Relaxed structures: CuAu(101) on TaN-ended Ta2N(10−11) (ε-Fe2N structure)

The metal film is strained to fit the substrate, and the learned potential PET-MAD placed it. DFT then relaxed the substrate's upper half and the film's two nearest planes, with the rest of the film rigid.

The strained film alone (32 Au and 32 Cu atoms), relaxed in r2SCAN+rVV10:
64
Lattice="1.9307 4.9132 0 -17.7885 9.8264 0 0 0 28.803" pbc="T T F"
Au -5.445 3.138 16.626
Au -2.502 3.766 16.62
Au 0.447 4.34 16.64
Au -9.406 6.808 16.638
Au -6.47 7.451 16.618
Au -16.33 9.921 16.619
Au -13.376 10.496 16.636
Au -10.431 11.142 16.638
Cu -0.573 1.921 16.665
Cu -7.418 5.008 16.666
Cu -4.509 5.627 16.671
Cu -1.525 6.24 16.672
Cu -14.386 8.08 16.675
Cu -11.39 8.706 16.674
Cu -8.467 9.296 16.681
Cu -15.327 12.388 16.669
Au -1.939 1.343 18.827
Cu -3.905 3.204 18.794
Cu -0.994 3.814 18.791
Au -5.903 5.027 18.824
Au -2.962 5.667 18.806
Cu -10.841 6.267 18.787
Cu -7.873 6.887 18.787
Cu -4.949 7.494 18.78
Au -12.822 8.119 18.813
Au -9.866 8.714 18.823
Au -6.919 9.346 18.816
Cu -14.814 9.957 18.787
Cu -11.842 10.571 18.786
Au -16.782 11.821 18.803
Au -13.831 12.4 18.831
Cu -15.797 14.271 18.788
Cu -0.409 1.372 20.962
Au -2.392 3.214 20.962
Au 0.556 3.829 20.962
Cu -7.321 4.443 20.962
Cu -4.374 5.057 20.962
Cu -1.426 5.671 20.962
Au -9.304 6.285 20.962
Au -6.356 6.899 20.962
Au -3.409 7.514 20.962
Cu -11.286 8.128 20.962
Cu -8.338 8.742 20.962
Au -16.216 9.356 20.962
Au -13.268 9.97 20.962
Au -10.321 10.584 20.962
Cu -15.25 11.813 20.962
Cu -12.303 12.427 20.962
Cu -3.757 2.449 23.178
Cu -0.809 3.063 23.178
Au -5.739 4.292 23.178
Au -2.792 4.906 23.178
Au 0.156 5.52 23.178
Cu -7.722 6.134 23.178
Cu -4.774 6.748 23.178
Au -12.651 7.362 23.178
Au -9.704 7.977 23.178
Au -6.756 8.591 23.178
Cu -14.634 9.205 23.178
Cu -11.686 9.819 23.178
Cu -8.738 10.433 23.178
Au -16.616 11.047 23.178
Au -13.668 11.662 23.178
Cu -15.65 13.504 23.178

The substrate's slab alone (27 N and 54 Ta atoms), relaxed in r2SCAN+rVV10:
81
Lattice="1.9307 4.9132 0 -17.7885 9.8264 0 0 0 28.803" pbc="T T F"
Ta -0.209 1.63 5.5
Ta -5.495 6.543 5.5
Ta -10.781 11.457 5.5
Ta -2.83 2.124 5.998
Ta -8.116 7.037 5.998
Ta -13.402 11.95 5.998
Ta -5.138 3.947 6.497
Ta -10.424 8.86 6.497
Ta -15.71 13.774 6.497
N -3.08 4.065 6.634
N -15.582 8.978 6.634
N -8.366 8.978 6.634
Ta -0.985 4.128 6.986
Ta -13.488 9.041 6.986
Ta -6.271 9.041 6.986
N 0.511 2.659 7.172
N -11.991 7.572 7.172
N -4.775 7.572 7.172
Ta -10.539 6.01 7.468
Ta -3.323 6.01 7.468
Ta -15.825 10.923 7.468
N -8.396 6.126 7.834
N -1.179 6.125 7.834
N -13.682 11.039 7.834
Ta -0.962 1.324 8.128
Ta -6.248 6.237 8.128
Ta -11.534 11.15 8.128
Ta -3.303 3.172 8.697
Ta -8.588 8.086 8.697
Ta -13.874 12.999 8.697
Ta 0.963 3.393 9.16
Ta -11.539 8.306 9.16
Ta -4.323 8.306 9.16
Ta -8.595 5.267 9.782
Ta -1.378 5.267 9.782
Ta -13.881 10.18 9.782
N -6.457 5.373 10.05
N 0.759 5.373 10.05
N -11.743 10.287 10.05
Ta -4.304 5.483 10.294
Ta -16.807 10.396 10.294
Ta -9.591 10.396 10.294
N -2.835 3.952 10.627
N -15.338 8.865 10.627
N -8.121 8.865 10.627
Ta -1.385 2.418 10.946
Ta -6.67 7.331 10.946
Ta -11.956 12.244 10.946
N 0.745 2.497 11.16
N -11.758 7.41 11.16
N -4.541 7.41 11.16
Ta -4.338 2.643 11.401
Ta -9.624 7.556 11.401
Ta -14.909 12.469 11.401
Ta -6.619 4.457 11.96
Ta 0.598 4.457 11.96
Ta -11.904 9.37 11.96
Ta -2.516 4.742 12.6
Ta -15.019 9.655 12.6
Ta -7.802 9.655 12.6
Ta 0.537 1.649 13.153
Ta -4.749 6.562 13.153
Ta -10.034 11.475 13.153
N -9.832 6.675 13.43
N -2.615 6.675 13.43
N -15.117 11.588 13.43
Ta -2.411 1.763 13.544
Ta -7.697 6.676 13.544
Ta -12.983 11.59 13.544
N -6.144 5.207 14.004
N 1.073 5.207 14.004
N -11.43 10.12 14.004
Ta -4.651 3.686 14.088
Ta -9.937 8.599 14.088
Ta -15.223 13.513 14.088
Ta -0.557 3.9 14.406
Ta -13.06 8.813 14.406
Ta -5.843 8.813 14.406
N -2.599 3.582 14.55
N -15.102 8.495 14.55
N -7.885 8.495 14.55

The strained film alone (32 Au and 32 Cu atoms), relaxed in r2SCAN+rVV10:
64
Lattice="1.9307 4.9132 0 -17.7885 9.8264 0 0 0 28.803" pbc="T T F"
Au -3.11 2.598 16.81
Au -0.162 3.212 16.81
Au -10.022 5.668 16.81
Au -7.074 6.282 16.81
Au -4.127 6.897 16.81
Au -13.987 9.353 16.81
Au -11.039 9.967 16.81
Au -15.003 13.652 16.81
Cu -1.136 0.774 16.852
Cu -5.1 4.459 16.852
Cu -2.153 5.073 16.852
Cu -12.012 7.529 16.852
Cu -9.065 8.143 16.852
Cu -6.117 8.758 16.852
Cu -15.977 11.214 16.852
Cu -13.029 11.828 16.852
Cu -1.598 2.723 18.965
Au -6.53 3.952 19.005
Au -3.583 4.566 19.005
Au -0.635 5.18 19.005
Cu -8.51 5.794 18.965
Cu -5.562 6.408 18.965
Cu -2.615 7.022 18.965
Au -10.495 7.637 19.005
Au -7.547 8.251 19.005
Cu -15.422 8.865 18.965
Cu -12.474 9.479 18.965
Cu -9.527 10.093 18.965
Au -17.407 10.708 19.005
Au -14.459 11.322 19.005
Au -11.511 11.936 19.005
Cu -16.439 13.164 18.965
Au -3.038 2.247 21.144
Au -0.091 2.861 21.144
Cu -5.021 4.089 21.144
Cu -2.073 4.704 21.144
Cu 0.875 5.318 21.144
Au -7.003 5.932 21.144
Au -4.055 6.546 21.144
Cu -11.933 7.16 21.144
Cu -8.985 7.774 21.144
Cu -6.037 8.388 21.144
Au -13.915 9.003 21.144
Au -10.967 9.617 21.144
Au -8.02 10.231 21.144
Cu -15.897 10.845 21.144
Cu -12.949 11.459 21.144
Au -14.932 13.302 21.144
Cu -1.456 2.096 23.36
Au -3.438 3.938 23.36
Au -0.491 4.552 23.36
Cu -8.368 5.167 23.36
Cu -5.421 5.781 23.36
Cu -2.473 6.395 23.36
Au -10.35 7.009 23.36
Au -7.403 7.623 23.36
Au -4.455 8.237 23.36
Cu -12.333 8.852 23.36
Cu -9.385 9.466 23.36
Au -17.262 10.08 23.36
Au -14.315 10.694 23.36
Au -11.367 11.308 23.36
Cu -16.297 12.536 23.36
Cu -13.35 13.151 23.36
